Relaxed structures from a DFT study of these cases:
- MoO2Cl2 adsorbed on a full inhibitor layer of methoxytrimethylsilane (bound by SiMe3(OMe) → SiC4H11O* + ½ H2; 2.6 per nm²) on bare Mo(110)
- the reaction MoO2Cl2 → MoO2Cl* + Cl* at a full inhibitor layer of methoxytrimethylsilane (bound by SiMe3(OMe) → SiC4H11O* + ½ H2; 2.6 per nm²) on bare Mo(110)
- MoO2Cl2 adsorbed on a full inhibitor layer of methoxytrimethylsilane (bound by SiMe3(OMe) → SiC4H11O* + ½ H2; 2.6 per nm²), less one molecule per cell, on bare Mo(110)
- the reaction MoO2Cl2 → MoO2Cl* + Cl* at a full inhibitor layer of methoxytrimethylsilane (bound by SiMe3(OMe) → SiC4H11O* + ½ H2; 2.6 per nm²), less one molecule per cell, on bare Mo(110)

They can include metastable forms and reference structures, such as a clean host or a free molecule. Learned potentials proposed many of the starting structures, and made any amorphous part.

A slab (C12Cl2H33Mo89O5Si3), relaxed in r2SCAN+rVV10 with the first 44 atoms held:
144
Lattice="12.9631 0 0 -6.1003 11.8623 0 0 0 25" pbc="T T F"
Mo 6.482 0 6
Mo 9.15 0.539 6
Mo 11.819 1.078 6
Mo 1.525 1.618 6
Mo 4.194 2.157 6
Mo 6.863 2.696 6
Mo 9.532 3.235 6
Mo -0.762 3.774 6
Mo 1.906 4.314 6
Mo 4.575 4.853 6
Mo 7.244 5.392 6
Mo -3.05 5.931 6
Mo -0.381 6.47 6
Mo 2.288 7.01 6
Mo 4.957 7.549 6
Mo 7.625 8.088 6
Mo -2.669 8.627 6
Mo 0 9.166 6
Mo 2.669 9.706 6
Mo 5.338 10.245 6
Mo -4.957 10.784 6
Mo -2.288 11.323 6
Mo 0 0 8.223
Mo 2.669 0.539 8.223
Mo 5.338 1.078 8.223
Mo 8.007 1.618 8.223
Mo 10.676 2.157 8.223
Mo 0.381 2.696 8.223
Mo 3.05 3.235 8.223
Mo 5.719 3.774 8.223
Mo 8.388 4.314 8.223
Mo -1.906 4.853 8.223
Mo 0.763 5.392 8.223
Mo 3.431 5.931 8.223
Mo 6.1 6.47 8.223
Mo 8.769 7.01 8.223
Mo -1.525 7.549 8.223
Mo 1.144 8.088 8.223
Mo 3.813 8.627 8.223
Mo 6.482 9.166 8.223
Mo -3.813 9.706 8.223
Mo -1.144 10.245 8.223
Mo 1.525 10.784 8.223
Mo 4.194 11.323 8.223
Mo 6.852 2.713 10.432
Mo 7.254 5.382 10.442
Mo -0.383 6.459 10.438
Mo 5.352 10.216 10.423
Mo 6.487 0.013 10.459
Mo 9.15 0.551 10.471
Mo 11.827 1.077 10.463
Mo 1.522 1.612 10.471
Mo 4.186 2.153 10.458
Mo 9.514 3.212 10.475
Mo -0.778 3.769 10.459
Mo 1.908 4.316 10.453
Mo 4.585 4.871 10.466
Mo -3.038 5.929 10.466
Mo 2.291 7.018 10.479
Mo 4.946 7.534 10.482
Mo 7.623 8.076 10.459
Mo -2.669 8.626 10.469
Mo -0.009 9.156 10.461
Mo 2.665 9.712 10.473
Mo -4.944 10.795 10.452
Mo -2.285 11.314 10.456
Mo 6.534 9.198 12.546
Mo 0.016 0.006 12.629
Mo 5.322 1.067 12.57
Mo 0.428 2.711 12.606
Mo 3.099 3.306 12.581
Mo 5.697 3.782 12.557
Mo 8.373 4.298 12.581
Mo -1.909 4.864 12.581
Mo 0.772 5.36 12.583
Mo 8.715 6.976 12.566
Mo 1.068 8.029 12.568
Mo -3.786 9.671 12.634
Mo -1.145 10.269 12.604
Mo 1.508 10.683 12.645
Mo 4.249 11.35 12.569
Mo 2.694 0.57 12.661
Mo 7.957 1.633 12.717
Mo 3.384 5.99 12.661
Mo 6.14 6.484 12.691
Mo -1.561 7.495 12.689
Mo 3.841 8.627 12.704
Mo 10.648 2.173 12.763
O 3.081 10.343 13.997
C 0.813 1.166 14.416
C -2.211 9.42 14.442
C 4.147 7.013 14.538
Mo 9.616 0.463 14.73
O 7.943 1.185 14.697
H 0.557 2.217 14.716
O 2.232 0.97 14.762
O 5.543 6.609 14.772
O -1.831 8.037 14.796
H -3.251 9.567 14.825
H 4.003 8.015 14.987
H -1.585 10.114 15.029
H 0.195 0.535 15.078
H 3.494 6.332 15.111
H 1.324 7.719 15.172
Cl 10.755 2.539 15.26
H 8.311 5.316 15.509
H 5.019 1.926 15.642
H -0.493 5.334 15.562
H 0.893 9.342 15.754
H 4.992 0.186 15.894
H 7.021 4.181 15.914
H 8.012 8.249 15.879
C 0.824 8.275 15.982
H 2.525 3.67 16.148
C 7.502 5.115 16.221
Si -0.927 7.68 16.194
C 4.618 1.136 16.286
Si 6.306 6.533 16.289
Si 2.767 1.22 16.354
H -2.048 5.483 16.384
C -1.015 5.841 16.381
H 6.497 9.001 16.394
Cl 4.789 11.227 16.415
C 7.168 8.154 16.569
C 2.188 2.914 16.865
H 1.099 2.976 16.935
H 1.406 8.093 16.891
H -3.855 10.757 17.018
H 7.956 4.951 17.204
H 5.046 1.272 17.283
H 4.379 5.341 17.294
H -0.546 5.528 17.319
H -5.2 11.835 17.393
C -4.11 11.752 17.393
C 4.958 6.236 17.538
H -1.629 9.657 17.533
H 4.271 7.082 17.605
H 7.543 8.232 17.593
H -2.833 8.365 17.619
C -1.761 8.575 17.598
H 2.596 3.171 17.847
H -3.771 11.815 18.43
H 5.397 6.087 18.528
H -1.339 8.251 18.553

A slab (C12Cl2H33Mo89O5Si3), relaxed in r2SCAN+rVV10 with the first 44 atoms held:
144
Lattice="12.9631 0 0 -6.1003 11.8623 0 0 0 25" pbc="T T F"
Mo 6.482 0 6
Mo 9.15 0.539 6
Mo 11.819 1.078 6
Mo 1.525 1.618 6
Mo 4.194 2.157 6
Mo 6.863 2.696 6
Mo 9.532 3.235 6
Mo -0.762 3.774 6
Mo 1.906 4.314 6
Mo 4.575 4.853 6
Mo 7.244 5.392 6
Mo -3.05 5.931 6
Mo -0.381 6.47 6
Mo 2.288 7.01 6
Mo 4.957 7.549 6
Mo 7.625 8.088 6
Mo -2.669 8.627 6
Mo 0 9.166 6
Mo 2.669 9.706 6
Mo 5.338 10.245 6
Mo -4.957 10.784 6
Mo -2.288 11.323 6
Mo 0 0 8.223
Mo 2.669 0.539 8.223
Mo 5.338 1.078 8.223
Mo 8.007 1.618 8.223
Mo 10.676 2.157 8.223
Mo 0.381 2.696 8.223
Mo 3.05 3.235 8.223
Mo 5.719 3.774 8.223
Mo 8.388 4.314 8.223
Mo -1.906 4.853 8.223
Mo 0.763 5.392 8.223
Mo 3.431 5.931 8.223
Mo 6.1 6.47 8.223
Mo 8.769 7.01 8.223
Mo -1.525 7.549 8.223
Mo 1.144 8.088 8.223
Mo 3.813 8.627 8.223
Mo 6.482 9.166 8.223
Mo -3.813 9.706 8.223
Mo -1.144 10.245 8.223
Mo 1.525 10.784 8.223
Mo 4.194 11.323 8.223
Mo 9.191 0.511 10.441
Mo 6.827 2.761 10.402
Mo 1.909 4.322 10.449
Mo 7.232 5.399 10.446
Mo -0.387 6.458 10.442
Mo 0.371 11.838 10.429
Mo 11.834 1.06 10.453
Mo 1.53 1.62 10.457
Mo 4.19 2.157 10.458
Mo 9.512 3.237 10.465
Mo -0.781 3.779 10.476
Mo 4.569 4.882 10.461
Mo 9.897 5.908 10.499
Mo 2.283 7.024 10.473
Mo 4.95 7.554 10.476
Mo 7.627 8.084 10.464
Mo -2.663 8.623 10.476
Mo 0.006 9.16 10.472
Mo 2.672 9.723 10.473
Mo 5.348 10.231 10.458
Mo -4.94 10.788 10.462
Mo -2.289 11.311 10.452
Mo 7.878 1.571 12.443
Mo 0.033 0.011 12.587
Mo 5.264 1.049 12.578
Mo 0.47 2.719 12.617
Mo 3.091 3.323 12.59
Mo 5.721 3.746 12.599
Mo 0.764 5.373 12.578
Mo 3.407 5.967 12.64
Mo 6.14 6.492 12.648
Mo 8.719 6.978 12.581
Mo 1.127 8.091 12.569
Mo 3.855 8.65 12.622
Mo 6.529 9.228 12.579
Mo -3.781 9.658 12.634
Mo -1.154 10.27 12.62
Mo 2.694 0.583 12.662
Mo 10.745 2.165 12.681
Mo -1.878 4.867 12.659
Mo -1.558 7.49 12.683
Mo 1.458 10.75 12.722
Mo 4.199 11.351 12.684
Mo 8.39 4.313 12.783
O 9.976 3.641 14.022
O 10.583 0.788 14.27
C 0.77 1.13 14.427
Mo 8.886 1.84 14.473
C 4.16 7.078 14.453
C -2.186 9.453 14.461
H 0.518 2.187 14.726
O 2.171 0.881 14.803
O 5.585 6.848 14.764
O -1.818 8.067 14.795
H 3.907 8.12 14.784
H -3.218 9.618 14.854
Cl 7.117 3.658 15.006
H -1.541 10.141 15.034
H 0.12 0.509 15.062
H 3.562 6.428 15.114
Cl 1.819 11.524 15.235
H 1.228 7.37 15.312
H 6.625 9.749 15.406
H 5.151 1.361 15.476
H 3.252 3.778 15.494
H -0.811 5.239 15.637
H 8.626 7.563 15.57
H 8.15 5.9 15.943
H 0.997 9.007 15.961
C 0.778 7.95 16.13
H 1.647 3.698 16.236
C 8.024 6.942 16.241
Si 6.24 7.441 16.209
Si -1.045 7.61 16.236
C 6.083 9.297 16.248
H 5.054 9.664 16.212
C 4.586 0.963 16.327
Si 2.807 1.471 16.261
C 2.672 3.326 16.31
H -2.42 5.54 16.29
H -1.377 11.744 16.344
C -1.364 5.791 16.405
H 1.272 7.649 17.06
H 5.051 1.368 17.231
H 6.538 9.679 17.168
H 3.095 3.691 17.252
H 8.42 7.055 17.255
H -1.027 5.433 17.382
H 5.34 5.548 17.504
H 4.215 6.915 17.546
H -2.889 8.696 17.515
H -4.232 11.449 17.549
C 1.802 0.676 17.612
H 0.747 0.954 17.553
C 5.271 6.637 17.581
C -1.802 8.638 17.597
H -1.407 9.656 17.594
H 2.17 0.977 18.596
H 5.66 6.933 18.558
H -1.564 8.201 18.571

A slab (C12Cl2H33Mo89O5Si3), relaxed in r2SCAN+rVV10 with the first 44 atoms held:
144
Lattice="12.9631 0 0 -6.1003 11.8623 0 0 0 25" pbc="T T F"
Mo 6.482 0 6
Mo 9.15 0.539 6
Mo 11.819 1.078 6
Mo 1.525 1.618 6
Mo 4.194 2.157 6
Mo 6.863 2.696 6
Mo 9.532 3.235 6
Mo -0.762 3.774 6
Mo 1.906 4.314 6
Mo 4.575 4.853 6
Mo 7.244 5.392 6
Mo -3.05 5.931 6
Mo -0.381 6.47 6
Mo 2.288 7.01 6
Mo 4.957 7.549 6
Mo 7.625 8.088 6
Mo -2.669 8.627 6
Mo 0 9.166 6
Mo 2.669 9.706 6
Mo 5.338 10.245 6
Mo -4.957 10.784 6
Mo -2.288 11.323 6
Mo 0 0 8.223
Mo 2.669 0.539 8.223
Mo 5.338 1.078 8.223
Mo 8.007 1.618 8.223
Mo 10.676 2.157 8.223
Mo 0.381 2.696 8.223
Mo 3.05 3.235 8.223
Mo 5.719 3.774 8.223
Mo 8.388 4.314 8.223
Mo -1.906 4.853 8.223
Mo 0.763 5.392 8.223
Mo 3.431 5.931 8.223
Mo 6.1 6.47 8.223
Mo 8.769 7.01 8.223
Mo -1.525 7.549 8.223
Mo 1.144 8.088 8.223
Mo 3.813 8.627 8.223
Mo 6.482 9.166 8.223
Mo -3.813 9.706 8.223
Mo -1.144 10.245 8.223
Mo 1.525 10.784 8.223
Mo 4.194 11.323 8.223
Mo 6.848 2.714 10.438
Mo 7.257 5.383 10.442
Mo -0.383 6.459 10.438
Mo 5.358 10.212 10.415
Mo 9.137 0.546 10.485
Mo 11.822 1.075 10.46
Mo 1.517 1.615 10.472
Mo 4.189 2.147 10.465
Mo 9.521 3.232 10.456
Mo -0.775 3.772 10.46
Mo 1.907 4.316 10.453
Mo 4.583 4.871 10.469
Mo -3.037 5.935 10.462
Mo 2.291 7.02 10.478
Mo 4.952 7.52 10.465
Mo 7.624 8.076 10.456
Mo -2.668 8.629 10.47
Mo 0.001 9.163 10.469
Mo 2.674 9.706 10.471
Mo -4.944 10.798 10.453
Mo -2.291 11.314 10.451
Mo 0.38 11.86 10.471
Mo 6.524 9.195 12.532
Mo 0.019 0.025 12.631
Mo 5.287 1.064 12.571
Mo 7.996 1.675 12.627
Mo 0.417 2.718 12.61
Mo 3.087 3.304 12.58
Mo 5.707 3.782 12.551
Mo 8.377 4.314 12.583
Mo -1.909 4.875 12.58
Mo 0.773 5.355 12.589
Mo 8.714 6.984 12.566
Mo 1.058 8.04 12.558
Mo -3.794 9.666 12.628
Mo -1.161 10.261 12.612
Mo 4.292 11.309 12.569
Mo 2.692 0.579 12.664
Mo 3.389 5.985 12.656
Mo 6.137 6.499 12.703
Mo -1.565 7.499 12.688
Mo 3.811 8.632 12.691
Mo 10.607 2.172 12.765
Mo 1.455 10.761 12.773
O 3.154 10.206 13.95
O 7.686 0.364 14.264
C 0.777 1.181 14.429
C 4.153 6.975 14.541
C -2.223 9.444 14.456
Mo 9.606 0.439 14.619
H 0.517 2.23 14.733
O 2.204 0.99 14.757
O 5.557 6.602 14.784
O -1.851 8.055 14.796
H -3.275 9.579 14.811
H 3.995 7.982 14.971
H 0.171 0.547 15.099
H 3.515 6.29 15.126
H -1.626 10.13 15.078
Cl 10.567 2.594 15.248
H 1.311 7.765 15.189
H -0.509 5.346 15.54
H 8.392 5.531 15.545
H 5.01 2.002 15.611
H 4.99 0.253 15.809
H 7.886 8.473 15.829
H 0.855 9.376 15.785
H 7.188 4.337 16.032
C 0.795 8.305 15.999
H 2.515 3.717 16.072
C 4.621 1.19 16.236
Si -0.951 7.688 16.194
Si 2.769 1.275 16.332
C 7.612 5.314 16.284
Si 6.318 6.645 16.304
H -2.057 5.485 16.377
C -1.026 5.847 16.367
H 6.331 9.127 16.36
C 7.061 8.33 16.534
Cl 4.711 11.393 16.454
C 2.204 2.98 16.821
H 1.118 3.042 16.925
H 1.37 8.12 16.913
H -3.83 10.824 17.042
H 5.062 1.295 17.232
H 8.091 5.232 17.264
H 4.48 5.352 17.349
H -0.549 5.531 17.299
H 0.924 0.036 17.421
C -4.085 11.822 17.407
C 4.99 6.296 17.561
H 4.242 7.091 17.591
H -2.873 8.325 17.621
H 7.448 8.453 17.55
C -1.803 8.553 17.606
H -1.688 9.638 17.561
H 2.646 3.265 17.78
H 2.369 0.04 18.438
H 5.431 6.219 18.558
H -1.379 8.219 18.557

A slab (C12H33Mo88O3Si3), relaxed in r2SCAN+rVV10 with the first 44 atoms held:
139
Lattice="12.9631 0 0 -6.1003 11.8623 0 0 0 27.5" pbc="T T F"
Mo 6.482 0 6
Mo 9.15 0.539 6
Mo 11.819 1.078 6
Mo 1.525 1.618 6
Mo 4.194 2.157 6
Mo 6.863 2.696 6
Mo 9.532 3.235 6
Mo -0.762 3.774 6
Mo 1.906 4.314 6
Mo 4.575 4.853 6
Mo 7.244 5.392 6
Mo -3.05 5.931 6
Mo -0.381 6.47 6
Mo 2.288 7.01 6
Mo 4.957 7.549 6
Mo 7.625 8.088 6
Mo -2.669 8.627 6
Mo 0 9.166 6
Mo 2.669 9.706 6
Mo 5.338 10.245 6
Mo -4.957 10.784 6
Mo -2.288 11.323 6
Mo 0 0 8.223
Mo 2.669 0.539 8.223
Mo 5.338 1.078 8.223
Mo 8.007 1.618 8.223
Mo 10.676 2.157 8.223
Mo 0.381 2.696 8.223
Mo 3.05 3.235 8.223
Mo 5.719 3.774 8.223
Mo 8.388 4.314 8.223
Mo -1.906 4.853 8.223
Mo 0.763 5.392 8.223
Mo 3.431 5.931 8.223
Mo 6.1 6.47 8.223
Mo 8.769 7.01 8.223
Mo -1.525 7.549 8.223
Mo 1.144 8.088 8.223
Mo 3.813 8.627 8.223
Mo 6.482 9.166 8.223
Mo -3.813 9.706 8.223
Mo -1.144 10.245 8.223
Mo 1.525 10.784 8.223
Mo 4.194 11.323 8.223
Mo 7.251 5.382 10.437
Mo -0.381 6.461 10.446
Mo 9.151 0.538 10.457
Mo 11.823 1.08 10.469
Mo 1.525 1.613 10.475
Mo 4.188 2.155 10.455
Mo 6.861 2.7 10.455
Mo 9.526 3.228 10.461
Mo -0.767 3.78 10.458
Mo 1.906 4.317 10.457
Mo 4.586 4.866 10.461
Mo -3.042 5.93 10.465
Mo 2.288 7.019 10.47
Mo 4.955 7.543 10.476
Mo 7.62 8.084 10.464
Mo -2.665 8.63 10.472
Mo -0.006 9.156 10.469
Mo 2.669 9.716 10.451
Mo 5.342 10.246 10.457
Mo -4.949 10.793 10.456
Mo -2.286 11.32 10.463
Mo 0.381 11.861 10.457
Mo -0.014 0.027 12.649
Mo 5.331 1.079 12.59
Mo 7.998 1.604 12.592
Mo 10.636 2.148 12.593
Mo 0.402 2.709 12.629
Mo 3.093 3.308 12.585
Mo 5.722 3.78 12.58
Mo 8.384 4.295 12.599
Mo -1.917 4.837 12.581
Mo 0.772 5.381 12.586
Mo 3.391 5.969 12.641
Mo 8.724 6.966 12.565
Mo 1.12 8.099 12.567
Mo 3.848 8.642 12.637
Mo 6.535 9.219 12.578
Mo -3.796 9.679 12.629
Mo -1.165 10.268 12.624
Mo 1.517 10.773 12.592
Mo 4.204 11.321 12.592
Mo 2.697 0.598 12.661
Mo 6.133 6.481 12.692
Mo -1.538 7.512 12.673
C -2.233 9.429 14.45
C 0.74 1.153 14.455
C 4.148 7.088 14.465
O 2.165 0.93 14.784
H 0.495 2.203 14.767
O 5.556 6.777 14.779
O -1.889 8.032 14.787
H 3.95 8.135 14.809
H -3.286 9.58 14.801
H 0.128 0.516 15.115
H 3.511 6.452 15.101
H -1.624 10.102 15.076
H 1.21 7.64 15.465
H 5.046 1.877 15.622
H -0.63 5.291 15.631
H 8.586 6.779 15.629
H 6.96 9.351 15.8
H 4.917 0.151 15.936
H 2.623 3.751 15.913
H 7.837 5.218 15.962
H 0.74 9.258 15.999
Si -1.129 7.624 16.247
C 0.642 8.193 16.224
C 4.593 1.134 16.286
Si 2.749 1.319 16.324
H -2.27 5.424 16.267
C 7.895 6.257 16.299
Si 6.223 7.055 16.307
C -1.245 5.78 16.393
H 5.358 9.381 16.538
C 6.335 8.893 16.576
C 2.278 3.08 16.708
H 1.201 3.219 16.818
H 1.114 8.007 17.194
H -3.942 10.955 17.22
H 5.004 1.285 17.289
H 4.95 5.183 17.285
H 8.326 6.267 17.306
H -0.888 5.457 17.376
C 1.945 0.125 17.507
H 0.859 0.246 17.529
C 5.085 6.239 17.535
H -3.158 8.358 17.475
H 6.784 9.116 17.549
H 2.751 3.394 17.643
H 4.099 6.709 17.558
C -2.081 8.51 17.586
H -1.889 9.586 17.576
H 2.315 0.272 18.525
H 5.503 6.295 18.544
H -1.791 8.136 18.571

A slab (C12H33Mo88O3Si3), relaxed in r2SCAN+rVV10 with the first 44 atoms held:
139
Lattice="12.9631 0 0 -6.1003 11.8623 0 0 0 27.5" pbc="T T F"
Mo 6.482 0 6
Mo 9.15 0.539 6
Mo 11.819 1.078 6
Mo 1.525 1.618 6
Mo 4.194 2.157 6
Mo 6.863 2.696 6
Mo 9.532 3.235 6
Mo -0.762 3.774 6
Mo 1.906 4.314 6
Mo 4.575 4.853 6
Mo 7.244 5.392 6
Mo -3.05 5.931 6
Mo -0.381 6.47 6
Mo 2.288 7.01 6
Mo 4.957 7.549 6
Mo 7.625 8.088 6
Mo -2.669 8.627 6
Mo 0 9.166 6
Mo 2.669 9.706 6
Mo 5.338 10.245 6
Mo -4.957 10.784 6
Mo -2.288 11.323 6
Mo 0 0 8.223
Mo 2.669 0.539 8.223
Mo 5.338 1.078 8.223
Mo 8.007 1.618 8.223
Mo 10.676 2.157 8.223
Mo 0.381 2.696 8.223
Mo 3.05 3.235 8.223
Mo 5.719 3.774 8.223
Mo 8.388 4.314 8.223
Mo -1.906 4.853 8.223
Mo 0.763 5.392 8.223
Mo 3.431 5.931 8.223
Mo 6.1 6.47 8.223
Mo 8.769 7.01 8.223
Mo -1.525 7.549 8.223
Mo 1.144 8.088 8.223
Mo 3.813 8.627 8.223
Mo 6.482 9.166 8.223
Mo -3.813 9.706 8.223
Mo -1.144 10.245 8.223
Mo 1.525 10.784 8.223
Mo 4.194 11.323 8.223
Mo 7.252 5.383 10.436
Mo -0.381 6.461 10.445
Mo 9.15 0.538 10.457
Mo 11.823 1.08 10.469
Mo 1.525 1.613 10.475
Mo 4.188 2.155 10.454
Mo 6.86 2.701 10.455
Mo 9.526 3.228 10.46
Mo -0.767 3.781 10.458
Mo 1.906 4.318 10.457
Mo 4.587 4.867 10.461
Mo -3.042 5.931 10.464
Mo 2.288 7.019 10.471
Mo 4.955 7.544 10.475
Mo 7.62 8.083 10.464
Mo -2.665 8.631 10.471
Mo -0.007 9.156 10.47
Mo 2.669 9.716 10.45
Mo 5.342 10.247 10.458
Mo -4.949 10.792 10.458
Mo -2.286 11.319 10.462
Mo 0.381 11.86 10.458
Mo 5.331 1.077 12.589
Mo 8 1.603 12.592
Mo 10.637 2.147 12.592
Mo 0.402 2.71 12.628
Mo 3.095 3.307 12.586
Mo 5.724 3.78 12.58
Mo 8.385 4.295 12.597
Mo -1.919 4.836 12.581
Mo 0.772 5.38 12.585
Mo 3.394 5.967 12.64
Mo 8.725 6.965 12.565
Mo 1.12 8.098 12.567
Mo 3.848 8.643 12.636
Mo 6.536 9.22 12.58
Mo -3.795 9.679 12.631
Mo -1.165 10.267 12.625
Mo 1.518 10.773 12.592
Mo 4.205 11.32 12.593
Mo -0.014 0.027 12.651
Mo 2.698 0.597 12.66
Mo 6.133 6.481 12.69
Mo -1.539 7.511 12.672
C 0.74 1.16 14.454
C 4.148 7.097 14.461
C -2.228 9.429 14.453
O 2.164 0.938 14.782
H 0.494 2.21 14.766
O 5.559 6.796 14.774
O -1.88 8.031 14.785
H 3.939 8.139 14.814
H -3.283 9.573 14.803
H 0.128 0.524 15.116
H 3.515 6.449 15.089
H -1.623 10.1 15.085
H 1.225 7.6 15.432
H -0.636 5.272 15.604
H 8.578 6.882 15.634
H 5.028 1.925 15.651
H 4.927 0.187 15.895
H 7.902 5.279 15.925
H 6.844 9.376 15.911
H 2.555 3.737 15.953
H 0.775 9.224 15.971
H -2.276 5.426 16.238
Si -1.108 7.609 16.235
C 0.668 8.159 16.196
C 4.588 1.149 16.286
Si 2.742 1.304 16.33
C 7.912 6.31 16.289
Si 6.205 7.032 16.318
C -1.246 5.766 16.369
H 5.236 9.305 16.632
C 2.242 3.049 16.746
C 6.234 8.86 16.661
H 1.164 3.163 16.88
H 5.015 5.061 17.189
H 1.146 7.967 17.162
H -3.929 10.912 17.168
H 4.999 1.267 17.294
H -0.895 5.429 17.35
H 8.341 6.314 17.296
C 1.957 0.073 17.488
H 0.871 0.189 17.526
C 5.099 6.107 17.497
H 4.092 6.528 17.536
H -3.112 8.357 17.494
C -2.032 8.495 17.592
H 6.662 9.064 17.647
H -1.827 9.568 17.593
H 2.727 3.364 17.675
H 2.338 0.191 18.506
H 5.507 6.125 18.511
H -1.734 8.104 18.568

A slab (C12Cl2H33Mo89O5Si3), relaxed in r2SCAN+rVV10 with the first 44 atoms held:
144
Lattice="12.9631 0 0 -6.1003 11.8623 0 0 0 25" pbc="T T F"
Mo 6.482 0 6
Mo 9.15 0.539 6
Mo 11.819 1.078 6
Mo 1.525 1.618 6
Mo 4.194 2.157 6
Mo 6.863 2.696 6
Mo 9.532 3.235 6
Mo -0.762 3.774 6
Mo 1.906 4.314 6
Mo 4.575 4.853 6
Mo 7.244 5.392 6
Mo -3.05 5.931 6
Mo -0.381 6.47 6
Mo 2.288 7.01 6
Mo 4.957 7.549 6
Mo 7.625 8.088 6
Mo -2.669 8.627 6
Mo 0 9.166 6
Mo 2.669 9.706 6
Mo 5.338 10.245 6
Mo -4.957 10.784 6
Mo -2.288 11.323 6
Mo 0 0 8.223
Mo 2.669 0.539 8.223
Mo 5.338 1.078 8.223
Mo 8.007 1.618 8.223
Mo 10.676 2.157 8.223
Mo 0.381 2.696 8.223
Mo 3.05 3.235 8.223
Mo 5.719 3.774 8.223
Mo 8.388 4.314 8.223
Mo -1.906 4.853 8.223
Mo 0.763 5.392 8.223
Mo 3.431 5.931 8.223
Mo 6.1 6.47 8.223
Mo 8.769 7.01 8.223
Mo -1.525 7.549 8.223
Mo 1.144 8.088 8.223
Mo 3.813 8.627 8.223
Mo 6.482 9.166 8.223
Mo -3.813 9.706 8.223
Mo -1.144 10.245 8.223
Mo 1.525 10.784 8.223
Mo 4.194 11.323 8.223
Mo 9.492 3.256 10.426
Mo -0.769 3.788 10.44
Mo 1.911 4.307 10.45
Mo -0.379 6.465 10.435
Mo 5.358 10.24 10.442
Mo -2.287 11.315 10.449
Mo 6.503 0.005 10.483
Mo 9.166 0.542 10.474
Mo 11.83 1.056 10.481
Mo 1.517 1.606 10.483
Mo 4.192 2.148 10.456
Mo 6.855 2.714 10.453
Mo 4.575 4.862 10.459
Mo 7.241 5.391 10.46
Mo -3.043 5.945 10.459
Mo 2.286 7.008 10.46
Mo 4.948 7.536 10.462
Mo 7.627 8.087 10.461
Mo -2.661 8.639 10.467
Mo -0.006 9.146 10.455
Mo 2.664 9.716 10.455
Mo -4.941 10.805 10.468
Mo 6.531 9.194 12.537
Mo 5.297 1.029 12.559
Mo 10.673 2.276 12.625
Mo 0.427 2.762 12.633
Mo 3.116 3.295 12.589
Mo 5.736 3.71 12.603
Mo 8.442 4.35 12.602
Mo -1.901 4.909 12.603
Mo 0.777 5.384 12.573
Mo 3.403 5.931 12.641
Mo 8.731 6.996 12.578
Mo 1.12 8.09 12.569
Mo 3.853 8.567 12.615
Mo -3.819 9.695 12.62
Mo -1.171 10.265 12.626
Mo 1.47 10.722 12.639
Mo 2.664 0.576 12.668
Mo 8.022 1.593 12.692
Mo 6.144 6.496 12.662
Mo -1.54 7.526 12.673
Mo 4.209 11.159 12.666
Mo 12.907 0.093 12.767
O 8.685 0 14.003
O 5.366 11.536 14.338
C 0.87 1.333 14.49
C 4.197 7.03 14.454
C -2.221 9.473 14.465
Mo 10.239 1.152 14.632
Cl 7.334 3.283 14.614
O 2.317 1.164 14.741
H 0.64 2.412 14.725
O 5.601 6.729 14.78
O -1.85 8.077 14.783
H 3.976 8.065 14.813
H -3.302 9.568 14.761
H 3.558 6.368 15.065
H -1.692 10.144 15.158
H 0.332 0.779 15.265
H 1.283 7.643 15.339
H -0.618 5.318 15.587
H 8.639 7.138 15.621
H 6.752 9.517 15.616
H 5.048 0.289 15.71
H 5.156 2.047 15.708
H 0.853 9.273 15.884
H 8.07 5.517 16.039
C 0.748 8.209 16.114
C 4.729 1.192 16.239
H 2.732 3.812 16.164
Si -1.031 7.668 16.216
Si 2.886 1.359 16.33
H -2.218 5.493 16.303
C 8.001 6.572 16.31
Si 6.253 7.185 16.278
C -1.182 5.831 16.374
C 6.191 9.037 16.427
H 5.181 9.451 16.406
Cl 11.005 2.279 16.521
C 2.377 3.061 16.879
H -3.872 10.908 16.907
H 1.291 3.156 16.958
H 1.253 8.016 17.067
H 5.167 1.168 17.241
H -0.785 5.491 17.335
H 8.411 6.688 17.319
C 2.086 0.03 17.359
H 5.199 5.264 17.41
H 6.652 9.347 17.371
H 1.013 0.199 17.473
H 4.17 6.697 17.545
H -2.973 8.488 17.536
C 5.205 6.346 17.568
C -1.887 8.591 17.593
H -1.648 9.656 17.583
H 2.804 3.297 17.857
H 2.525 0.002 18.361
H 5.596 6.537 18.57
H -1.566 8.193 18.56
